Relaxed structures from a DFT study of a regular O atom near the interface of amorphous HfO2 on amorphous InGaZnO4

They can include metastable forms and reference structures, such as a clean host or a free molecule. Learned potentials proposed many of the starting structures, and made any amorphous part.

A reaction's end (Ga20HHf40In20O160Zn20, charge +1), relaxed in r2SCAN:
261
Lattice="11 0 0 0 11 0 0 0 26.3517" pbc="T T T"
O 7.885 1.042 0.088
O 6.061 8.393 0.112
In 1.72 9.266 0.189
O 4.403 5.705 0.434
O 5.126 0.091 0.498
Ga 0.899 4.291 0.684
O 3.442 8.277 0.705
In 9.57 2.143 0.889
O 10.426 5.61 0.943
Zn 5.276 2.025 0.988
O 0.218 7.981 1.117
In 1.938 1.056 1.635
Zn 7.003 7.561 1.638
O 7.635 9.764 1.554
O 7.196 5.437 1.72
O 0.722 2.772 1.927
In 4.781 9.59 1.86
In 9.716 9.583 1.852
O 0.788 10.311 1.889
O 1.876 5.28 1.953
Zn 7.288 0.591 2.079
O 3.658 2.149 2.174
In 3.672 6.557 2.203
Ga 8.995 5.492 2.281
O 8.823 7.468 2.339
O 6.597 2.389 2.424
Ga 0.618 6.647 2.377
O 9.227 3.618 2.637
O 9.308 0.783 2.655
O 5.356 7.775 2.795
Zn 2.974 3.757 2.92
Zn 6.21 4.21 2.926
O 3.079 10.527 2.937
O 1.976 7.664 3.097
O 5.816 10.842 3.403
O 4.518 4.884 3.478
Ga 1.553 9.382 3.505
O 10.462 5.876 3.646
Zn 4.282 1.009 3.713
In 0.13 3.775 3.776
H 1.945 0.508 3.867
Zn 8.15 2.461 3.896
O 10.474 9.292 3.928
O 1.23 1.05 4.258
O 7.679 6.002 4.535
In 9.167 7.592 4.519
In 10.192 0.367 4.619
O 2.002 4.032 4.582
In 5.812 7.224 4.768
Ga 6.831 10.393 4.848
O 3.689 6.876 4.943
O 6.764 3.301 5.044
O 7.342 8.679 4.958
O 8.165 0.697 5.22
O 10.161 2.642 5.206
O 3.749 1.731 5.418
O 2.053 9.502 5.351
In 3.637 4.87 5.562
Ga 7.264 4.84 5.904
Zn 5.424 2.203 6.091
Ga 3.001 8.086 6.098
In 2.043 0.683 6.232
O 5.981 0.106 6.335
O 5.64 5.641 6.319
O 9.918 7.544 6.479
O 10.987 10.773 6.502
O 4.769 8.503 6.696
Zn 0.381 8.825 6.805
Ga 10.601 3.094 6.951
Ga 7.723 0.99 7.095
O 0.072 4.803 7.422
O 8.342 4.906 7.398
O 1.826 7.485 7.364
Ga 4.895 10.155 7.491
O 0.971 1.969 7.646
O 3.271 4.529 7.577
Ga 9.752 6.126 7.598
O 6.457 2.267 7.715
Zn 5.541 6.988 7.738
O 3.14 10.686 7.732
O 9.177 2.181 7.77
O 8.464 10.593 8.045
Zn 1.74 5.659 8.09
In 10.38 0.418 8.464
O 7.194 7.284 8.681
O 0.58 9.56 8.843
In 7.786 3.486 8.938
O 5.762 10.437 9.054
Zn 1.985 2.324 9.211
Ga 4.185 4.549 9.27
O 4.501 6.457 9.262
O 10.256 6.703 9.332
In 7.562 9.203 9.266
Ga 2.362 9.997 9.301
Zn 5.485 1.414 9.456
O 3.91 2.69 9.55
O 6.085 4.486 10.01
O 3.649 8.915 10.009
O 2.386 5.412 10.107
Ga 10.884 8.36 10.091
O 2.128 0.491 10.291
O 7.166 1.972 10.286
O 10.079 0.951 10.426
O 9.034 3.981 10.573
In 6.326 6.602 10.557
Ga 3.152 7.15 10.554
O 9.261 9.06 10.612
Ga 9.629 5.708 10.781
O 1.314 2.779 10.98
O 1.395 7.93 11.068
O 6.481 8.777 11.09
Ga 4.921 9.85 11.119
O 5.043 0.681 11.31
In 8.296 0.654 11.374
Zn 0.635 0.614 11.581
In 3.377 1.849 11.589
O 8.178 6.445 11.615
Zn 6.747 3.334 11.715
Ga 1.698 4.438 11.655
O 10.995 5.238 11.911
O 4.541 6.75 11.882
O 3.488 3.929 12.136
In 9.871 3.23 12.434
In 8.569 8.45 12.562
O 0.262 9.943 12.557
O 4.225 9.417 12.79
O 7.927 2.171 12.889
Ga 4.461 5.232 12.89
Ga 1.049 8.325 12.966
O 8.032 10.499 13.026
O 6.183 4.53 13.143
O 10.764 1.551 13.204
O 2.626 1.004 13.326
O 2.006 6.686 13.432
O 10.379 7.49 13.366
Zn 5.51 8.249 13.489
O 1.162 3.917 13.591
Zn 7.758 5.784 13.715
O 7.206 7.612 13.846
O 9.381 4.595 13.979
Zn 10.278 10.708 13.965
Hf 0.208 5.726 14.129
Zn 3.272 10.318 14.159
Hf 1.419 2.123 14.465
Hf 7.414 0.961 14.619
O 4.25 5.509 14.717
O 1.842 8.851 14.732
O 5.647 2.249 15.052
Hf 2.981 7.128 15.259
O 4.702 8.208 15.32
Hf 5.664 4.226 15.393
O 8.962 10.869 15.383
O 0.665 0.306 15.515
O 8.423 2.347 15.717
O 7.337 5.193 15.678
O 6.084 10.823 15.719
O 2.872 2.612 15.841
O 1.634 5.656 15.817
O 0.083 2.784 15.928
O 10.183 6.009 15.913
O 3.344 10.724 16.061
Hf 9.183 4.255 16.19
Hf 4.52 1.256 16.511
Hf 9.994 1.146 16.568
Hf 1.301 9.725 16.709
Hf 5.836 9.031 16.766
O 7.513 8.042 16.918
O 2.398 7.843 17.13
O 10.801 8.25 17.126
O 5.373 4.259 17.327
Hf 0.594 6.401 17.439
Hf 1.758 3.337 17.478
O 10.881 4.329 17.645
O 10.47 10.592 17.823
O 5.085 7.39 17.901
O 5.846 1.451 18.027
O 8.302 4.604 17.962
Hf 6.74 6.095 18.134
Hf 9.036 8.74 18.129
O 9.327 1.98 18.292
O 3.465 2.261 18.257
O 2.244 10.242 18.349
O 2.112 5.13 18.545
O 5.097 9.902 18.521
O 7.956 10.391 18.559
O 1.023 1.96 18.657
Hf 3.542 8.477 18.995
Hf 5.211 3.196 19.136
O 8.112 7.167 19.184
Hf 9.813 3.789 19.295
O 10.585 6.105 19.317
Hf 9.651 0.422 19.628
Hf 6.303 0.229 19.736
Hf 2.556 0.822 19.665
O 5.837 5.272 19.689
O 1.663 7.75 19.679
O 9.976 8.881 19.978
O 6.835 2.476 20.149
O 4.554 1.25 20.363
Hf 1.388 5.747 20.365
O 0.489 0.155 20.605
O 8.637 4.778 20.561
O 2.982 9.9 20.61
O 0.432 4.009 20.701
O 4.263 7.573 20.65
O 9.658 2.207 20.755
O 4.162 3.807 20.782
O 8.104 0.155 20.923
Hf 9.261 6.704 20.898
Hf 0.798 9.101 21.025
O 2.27 1.965 21.373
O 5.982 9.899 21.436
Hf 4.685 5.693 21.572
Hf 7.533 3.503 21.714
O 0.17 7.003 21.748
Hf 0.372 2.22 21.823
O 7.881 7.818 21.845
O 2.557 5.903 21.981
Hf 4.181 9.187 22.232
Hf 4.126 2.306 22.297
O 6.523 5.174 22.278
Hf 7.888 9.764 22.387
O 2.079 8.661 22.6
O 10.057 9.528 22.573
O 4.048 0.189 22.817
O 6.161 2.382 22.875
O 8.972 5.676 22.877
O 5.101 7.363 23.086
O 4.162 4.261 23.208
O 8.701 2.894 23.259
O 0.578 0.801 23.417
Hf 1.536 6.931 23.438
O 0.399 3.39 23.478
Hf 7.248 6.709 23.542
O 8.512 0.112 24.021
O 7.275 8.741 24.127
O 3.243 2.075 24.26
Hf 9.678 4.416 24.327
Hf 10.389 10.409 24.351
O 3.96 9.236 24.505
O 6.128 0.282 24.602
Hf 7.304 1.989 24.584
O 0.103 6.001 24.62
O 2.96 6.328 24.711
Hf 4.134 0.213 24.83
Hf 1.188 2.08 24.916
O 5.897 5.815 24.879
O 0.593 8.606 24.863
Hf 4.033 4.335 25.168
O 8.486 6.321 25.293
Hf 4.596 7.405 25.315
O 8.238 3.596 25.617
O 5.574 3.032 25.709
Hf 7.279 9.995 25.798
O 10.83 0.816 25.922
O 10.745 3.359 25.888
Hf 10.152 7.264 25.862
O 9.311 9.253 25.92
O 2.372 0.3 26.035
O 2.292 3.624 25.997
Zn 6.917 4.888 26.244

A reaction's end (Ga20HHf40In20O160Zn20, charge +1), relaxed in r2SCAN:
261
Lattice="11 0 0 0 11 0 0 0 26.3517" pbc="T T T"
O 7.895 1.067 0.061
O 6.062 8.419 0.117
In 1.736 9.341 0.202
O 4.398 5.72 0.428
O 5.205 0.111 0.459
Ga 0.897 4.354 0.713
O 3.445 8.292 0.657
In 9.568 2.168 0.876
O 10.432 5.645 0.918
Zn 5.271 2.048 0.961
O 0.212 8.015 1.126
O 7.654 9.796 1.536
Zn 6.981 7.501 1.589
O 7.2 5.44 1.667
In 1.934 1.088 1.845
In 4.873 9.579 1.798
In 9.71 9.562 1.861
O 0.767 10.348 1.856
O 0.765 2.848 1.977
O 1.859 5.367 2.017
Zn 7.291 0.618 2.056
O 3.69 2.206 2.17
Ga 9.009 5.534 2.229
In 3.643 6.618 2.164
O 8.784 7.465 2.321
O 6.614 2.432 2.37
Ga 0.652 6.787 2.461
O 9.251 3.693 2.622
O 9.269 0.91 2.691
O 5.348 7.755 2.789
O 3.246 10.509 2.804
Zn 2.968 3.809 2.901
Zn 6.197 4.231 2.854
O 2.008 7.848 3.101
O 5.88 10.868 3.387
O 4.537 4.906 3.484
Ga 1.676 9.651 3.464
Zn 4.319 1.015 3.657
O 10.479 5.958 3.664
Zn 8.199 2.446 3.81
In 0.104 3.857 3.78
O 10.328 9.294 3.931
O 1.28 0.632 4.156
O 7.658 5.965 4.52
In 9.102 7.602 4.523
In 10.235 0.351 4.625
O 1.988 3.909 4.609
In 5.748 7.126 4.739
Ga 6.853 10.347 4.831
O 6.876 3.223 5.041
O 3.619 6.765 5.001
O 7.247 8.607 4.996
O 10.211 2.631 5.201
O 8.221 0.583 5.279
O 3.845 1.932 5.323
O 2.188 9.417 5.335
In 3.652 4.731 5.569
H 1.413 9.788 5.835
Ga 7.275 4.791 5.88
Zn 5.553 2.152 6.046
In 2.109 1.013 6.074
Ga 2.964 7.931 6.196
O 5.944 0.076 6.283
O 5.636 5.556 6.322
O 9.761 7.491 6.539
O 0.146 10.614 6.511
O 4.704 8.437 6.748
Ga 10.548 3.121 6.949
Ga 7.75 0.909 7.108
Zn 0.141 8.668 7.11
O 8.303 4.824 7.413
O 1.724 7.461 7.429
Ga 4.842 10.139 7.433
O 10.995 4.812 7.482
O 0.968 2.007 7.588
O 3.218 4.507 7.593
O 3.092 10.761 7.606
O 6.484 2.18 7.732
Ga 9.629 6.101 7.694
Zn 5.582 6.937 7.727
O 9.195 2.124 7.773
Zn 1.677 5.607 8.138
O 8.516 10.525 8.056
In 10.431 0.404 8.437
O 7.236 7.224 8.681
O 0.543 9.531 8.923
In 7.774 3.422 8.96
O 5.746 10.396 8.986
Zn 1.986 2.333 9.176
O 4.502 6.438 9.248
Ga 2.358 10.034 9.196
Ga 4.177 4.533 9.267
In 7.537 9.168 9.264
Zn 5.484 1.366 9.436
O 10.223 6.726 9.386
O 3.914 2.672 9.529
O 3.595 8.913 9.945
O 6.076 4.453 10.01
O 2.375 5.403 10.108
O 2.103 0.499 10.218
Ga 10.861 8.378 10.226
O 7.156 1.919 10.312
O 10.095 0.935 10.401
Ga 3.136 7.144 10.536
O 9.02 3.967 10.582
In 6.316 6.564 10.561
O 9.211 9.069 10.666
Ga 9.61 5.694 10.813
O 1.318 2.775 10.951
O 1.393 7.887 11.117
O 6.424 8.739 11.055
Ga 4.869 9.812 11.089
O 4.996 0.636 11.261
In 8.334 0.612 11.377
Zn 0.647 0.609 11.564
In 3.363 1.841 11.556
O 8.157 6.431 11.644
Zn 6.737 3.295 11.727
Ga 1.69 4.424 11.658
O 10.986 5.219 11.922
O 4.519 6.731 11.869
O 3.483 3.915 12.125
In 9.858 3.216 12.45
O 0.254 9.92 12.527
In 8.55 8.437 12.614
O 4.175 9.382 12.76
O 7.939 2.147 12.889
Ga 4.448 5.218 12.889
Ga 1.06 8.314 12.996
O 7.978 10.479 13.03
O 6.17 4.51 13.136
O 10.778 1.537 13.186
O 2.613 0.99 13.292
O 10.377 7.48 13.373
O 2.002 6.667 13.461
Zn 5.476 8.232 13.47
O 1.168 3.904 13.588
Zn 7.741 5.764 13.714
O 7.166 7.593 13.858
O 9.379 4.586 13.986
Zn 10.32 10.702 13.969
Hf 0.211 5.709 14.141
Zn 3.273 10.313 14.15
Hf 1.436 2.113 14.465
Hf 7.42 0.946 14.621
O 4.253 5.506 14.716
O 1.839 8.846 14.735
O 5.651 2.243 15.056
Hf 2.982 7.116 15.275
O 4.691 8.213 15.312
Hf 5.66 4.219 15.4
O 8.984 10.866 15.365
O 0.674 0.304 15.504
O 8.429 2.34 15.719
O 7.338 5.18 15.67
O 6.09 10.817 15.721
O 2.886 2.613 15.83
O 1.64 5.633 15.836
O 0.092 2.784 15.919
O 10.185 6.005 15.915
O 3.345 10.728 16.045
Hf 9.181 4.25 16.198
Hf 4.527 1.251 16.517
Hf 10.001 1.15 16.565
Hf 1.304 9.728 16.718
Hf 5.837 9.024 16.761
O 7.518 8.04 16.919
O 2.394 7.847 17.133
O 10.8 8.253 17.124
O 5.374 4.271 17.331
Hf 0.591 6.403 17.446
Hf 1.769 3.352 17.47
O 10.884 4.329 17.646
O 10.489 10.6 17.816
O 5.085 7.394 17.898
O 5.857 1.464 18.026
O 8.304 4.611 17.964
Hf 6.751 6.103 18.141
Hf 9.04 8.749 18.132
O 3.473 2.271 18.25
O 9.338 1.985 18.29
O 2.257 10.26 18.344
O 2.115 5.138 18.549
O 5.108 9.915 18.508
O 7.969 10.405 18.55
O 1.033 1.98 18.652
Hf 3.55 8.493 19.001
Hf 5.217 3.208 19.14
O 8.119 7.18 19.191
Hf 9.831 3.787 19.304
O 10.594 6.119 19.317
Hf 9.672 0.427 19.631
Hf 6.315 0.248 19.731
Hf 2.562 0.842 19.67
O 5.85 5.287 19.694
O 1.673 7.768 19.683
O 9.985 8.911 19.972
O 6.848 2.499 20.148
O 4.564 1.273 20.36
Hf 1.396 5.761 20.369
O 0.512 0.168 20.604
O 8.649 4.79 20.552
O 4.276 7.597 20.649
O 2.999 9.923 20.606
O 0.435 4.029 20.721
O 9.692 2.206 20.752
O 4.166 3.831 20.778
O 8.114 0.17 20.913
Hf 9.269 6.712 20.905
Hf 0.806 9.12 21.027
O 2.276 1.992 21.374
O 5.988 9.927 21.435
Hf 4.69 5.721 21.573
Hf 7.532 3.54 21.714
O 0.177 7.025 21.747
O 7.901 7.841 21.849
Hf 0.385 2.235 21.855
O 2.564 5.932 21.979
Hf 4.189 9.227 22.238
Hf 4.13 2.337 22.303
O 6.529 5.212 22.279
Hf 7.898 9.788 22.386
O 2.088 8.69 22.599
O 10.071 9.555 22.567
O 4.038 0.231 22.828
O 6.167 2.42 22.866
O 8.98 5.683 22.871
O 5.097 7.397 23.084
O 8.719 2.914 23.235
O 4.167 4.293 23.199
O 0.619 0.821 23.445
Hf 1.545 6.961 23.437
O 0.415 3.402 23.507
Hf 7.264 6.735 23.551
O 8.525 0.135 24.008
O 7.265 8.77 24.12
O 3.268 2.13 24.286
Hf 9.707 4.43 24.323
Hf 10.406 10.428 24.355
O 3.969 9.278 24.504
O 6.137 0.312 24.557
Hf 7.327 2.002 24.558
O 0.114 6.027 24.606
O 2.969 6.346 24.698
Hf 4.141 0.253 24.849
O 5.905 5.851 24.875
O 0.619 8.64 24.875
Hf 1.211 2.087 24.98
Hf 4.021 4.358 25.161
O 8.499 6.362 25.28
Hf 4.594 7.432 25.293
O 8.263 3.608 25.596
O 5.594 3.079 25.702
Hf 7.287 10.035 25.783
O 10.813 0.828 25.917
O 10.762 3.376 25.919
Hf 10.169 7.287 25.859
O 9.314 9.27 25.902
O 2.283 3.695 26.013
O 2.397 0.395 26.104
Zn 6.892 4.849 26.21

A reaction's end (Ga20HHf40In20O160Zn20, charge +1), relaxed in HSE06:
261
Lattice="11 0 0 0 11 0 0 0 26.3517" pbc="T T T"
O 7.933 1.107 0.065
O 6.062 8.427 0.123
In 1.724 9.328 0.224
O 4.375 5.719 0.424
O 5.221 0.108 0.474
Ga 0.862 4.306 0.7
O 3.436 8.297 0.674
In 9.629 2.097 0.923
O 10.44 5.656 0.932
Zn 5.279 2.04 1.004
O 0.188 8.048 1.136
O 7.676 9.812 1.52
Zn 6.964 7.463 1.58
O 7.168 5.407 1.686
In 1.958 1.043 1.79
In 4.904 9.567 1.792
In 9.704 9.551 1.91
O 0.735 2.788 1.957
O 1.841 5.301 1.983
O 0.817 10.309 2.021
Zn 7.301 0.619 2.071
O 3.677 2.145 2.206
Ga 8.971 5.516 2.224
In 3.652 6.578 2.162
O 8.768 7.444 2.317
O 6.622 2.416 2.412
Ga 0.605 6.709 2.377
O 9.232 3.676 2.616
O 9.31 0.862 2.688
Zn 2.962 3.785 2.844
O 5.34 7.739 2.784
O 3.253 10.466 2.804
Zn 6.204 4.212 2.962
O 2.001 7.689 3.067
O 5.879 10.84 3.398
O 4.484 4.883 3.481
Ga 1.822 9.45 3.451
O 10.458 5.944 3.641
Zn 4.279 0.94 3.723
In 0.057 3.892 3.761
Zn 8.175 2.458 3.881
O 10.224 9.322 3.967
O 1.295 1.076 4.237
H 1.529 2.024 4.364
O 7.637 5.969 4.527
In 9.074 7.596 4.527
In 10.213 0.373 4.617
O 1.973 3.821 4.554
In 5.749 7.17 4.753
Ga 6.855 10.363 4.85
O 6.771 3.273 5.041
O 3.627 6.821 4.967
O 7.248 8.623 4.99
O 8.19 0.654 5.25
O 10.154 2.681 5.181
O 2.15 9.513 5.283
O 3.769 1.656 5.437
In 3.581 4.817 5.533
Ga 7.239 4.815 5.906
Zn 5.458 2.142 6.082
Ga 2.975 8.059 6.109
In 2.085 0.554 6.198
O 5.993 0.057 6.338
O 5.609 5.603 6.298
O 9.853 7.485 6.479
O 0.026 10.712 6.476
O 4.736 8.451 6.703
Zn 0.29 8.765 6.829
Ga 10.615 3.049 6.936
Ga 7.742 0.938 7.105
O 1.761 7.469 7.324
O 0.054 4.765 7.411
O 8.307 4.868 7.408
O 3.245 4.525 7.548
Ga 4.908 10.101 7.485
O 0.984 1.907 7.598
Ga 9.724 6.072 7.602
O 6.484 2.214 7.717
Zn 5.532 6.943 7.73
O 3.146 10.607 7.732
O 9.199 2.143 7.769
Zn 1.715 5.642 8.09
O 8.488 10.549 8.057
In 10.399 0.382 8.444
O 7.165 7.272 8.691
O 0.569 9.52 8.847
In 7.788 3.439 8.942
O 5.775 10.394 9.039
Zn 1.999 2.274 9.168
Ga 4.176 4.527 9.249
O 4.484 6.42 9.255
O 10.234 6.655 9.334
In 7.563 9.175 9.276
Ga 2.354 9.958 9.304
Zn 5.492 1.377 9.451
O 3.914 2.678 9.52
O 6.088 4.469 9.993
O 3.634 8.884 10.03
O 2.366 5.397 10.095
Ga 10.874 8.314 10.088
O 2.119 0.465 10.262
O 7.161 1.946 10.3
O 10.076 0.897 10.4
O 9.002 3.949 10.605
In 6.311 6.583 10.551
Ga 3.146 7.118 10.561
O 9.257 9.005 10.611
Ga 9.604 5.676 10.791
O 1.342 2.75 10.946
O 1.384 7.907 11.064
O 6.474 8.756 11.087
Ga 4.913 9.819 11.126
O 4.998 0.65 11.274
In 8.321 0.671 11.387
Zn 0.631 0.613 11.564
In 3.362 1.84 11.56
Ga 1.686 4.405 11.634
O 8.155 6.423 11.614
Zn 6.758 3.349 11.706
O 10.983 5.203 11.904
O 4.532 6.718 11.867
O 3.48 3.916 12.121
In 9.848 3.239 12.48
In 8.57 8.442 12.552
O 0.276 9.946 12.561
O 4.245 9.413 12.808
O 7.927 2.171 12.898
Ga 4.447 5.213 12.89
Ga 1.041 8.324 12.961
O 8.057 10.5 13.016
O 10.772 1.568 13.193
O 6.168 4.521 13.151
O 2.632 1.02 13.311
O 10.379 7.481 13.344
O 2.001 6.702 13.438
Zn 5.534 8.271 13.528
O 1.168 3.919 13.586
Zn 7.744 5.788 13.716
O 7.23 7.626 13.845
O 9.386 4.609 13.989
Zn 10.291 10.722 13.964
Hf 0.22 5.728 14.123
Zn 3.261 10.33 14.149
Hf 1.432 2.126 14.465
Hf 7.423 0.97 14.634
O 4.248 5.517 14.711
O 1.842 8.858 14.736
O 5.657 2.262 15.086
Hf 2.982 7.146 15.261
O 4.715 8.205 15.345
Hf 5.659 4.24 15.406
O 8.969 10.889 15.384
O 0.669 0.316 15.51
O 8.444 2.359 15.714
O 7.34 5.188 15.667
O 6.089 10.833 15.728
O 2.88 2.618 15.844
O 1.642 5.676 15.814
O 0.107 2.791 15.935
O 10.198 6.014 15.906
O 3.343 10.74 16.056
Hf 9.181 4.274 16.193
Hf 4.524 1.259 16.529
Hf 10.006 1.161 16.568
Hf 1.317 9.738 16.715
Hf 5.846 9.041 16.787
O 7.52 8.05 16.941
O 2.404 7.861 17.133
O 10.809 8.262 17.132
O 5.388 4.299 17.343
Hf 0.596 6.41 17.433
Hf 1.763 3.348 17.478
O 10.883 4.342 17.646
O 10.483 10.606 17.816
O 5.101 7.419 17.929
O 5.853 1.477 18.042
O 8.31 4.629 17.963
Hf 9.049 8.758 18.137
Hf 6.748 6.114 18.163
O 9.34 1.986 18.289
O 3.475 2.281 18.257
O 2.259 10.262 18.355
O 2.103 5.147 18.543
O 5.103 9.933 18.521
O 7.966 10.405 18.563
O 1.039 1.982 18.665
Hf 3.549 8.507 19.012
Hf 5.217 3.217 19.147
O 8.128 7.193 19.205
Hf 9.828 3.786 19.297
O 10.597 6.135 19.319
Hf 9.675 0.422 19.632
Hf 6.317 0.259 19.741
Hf 2.561 0.845 19.678
O 5.847 5.293 19.71
O 1.679 7.773 19.691
O 9.991 8.946 19.976
O 6.839 2.511 20.167
O 4.56 1.28 20.371
Hf 1.385 5.769 20.361
O 8.651 4.788 20.549
O 0.519 0.174 20.613
O 2.995 9.926 20.618
O 9.71 2.202 20.731
O 0.426 4.037 20.721
O 4.27 7.606 20.665
O 4.176 3.833 20.791
O 8.116 0.175 20.92
Hf 9.264 6.708 20.904
Hf 0.811 9.124 21.029
O 2.276 1.995 21.387
O 5.994 9.93 21.441
Hf 4.679 5.725 21.585
Hf 7.52 3.564 21.723
O 0.173 7.03 21.744
Hf 0.381 2.244 21.848
O 7.913 7.843 21.867
O 2.553 5.928 21.977
Hf 4.193 9.227 22.242
Hf 4.131 2.334 22.307
O 6.515 5.228 22.292
Hf 7.9 9.788 22.386
O 2.086 8.687 22.605
O 10.074 9.552 22.584
O 4.057 0.233 22.84
O 6.172 2.441 22.888
O 8.956 5.672 22.864
O 5.091 7.402 23.093
O 8.745 2.896 23.198
O 4.151 4.284 23.207
O 0.593 0.83 23.448
Hf 1.542 6.957 23.429
O 0.417 3.401 23.514
Hf 7.252 6.747 23.562
O 8.528 0.14 24.018
O 7.254 8.791 24.12
O 3.25 2.108 24.298
Hf 9.69 4.437 24.301
Hf 10.406 10.42 24.36
Hf 7.358 2.007 24.543
O 3.982 9.282 24.503
O 6.146 0.336 24.583
O 0.103 6.034 24.602
O 2.962 6.351 24.699
Hf 4.157 0.249 24.855
O 5.894 5.873 24.891
O 0.625 8.644 24.892
Hf 1.198 2.086 24.961
Hf 3.991 4.362 25.162
O 8.503 6.411 25.266
Hf 4.584 7.439 25.3
O 8.193 3.675 25.492
O 5.544 3.102 25.756
Hf 10.162 7.305 25.847
Hf 7.3 10.049 25.785
O 10.702 3.348 25.918
O 9.32 9.278 25.892
O 10.871 0.788 25.955
O 2.25 3.679 25.999
O 2.412 0.34 26.125
Zn 6.807 4.803 26.238
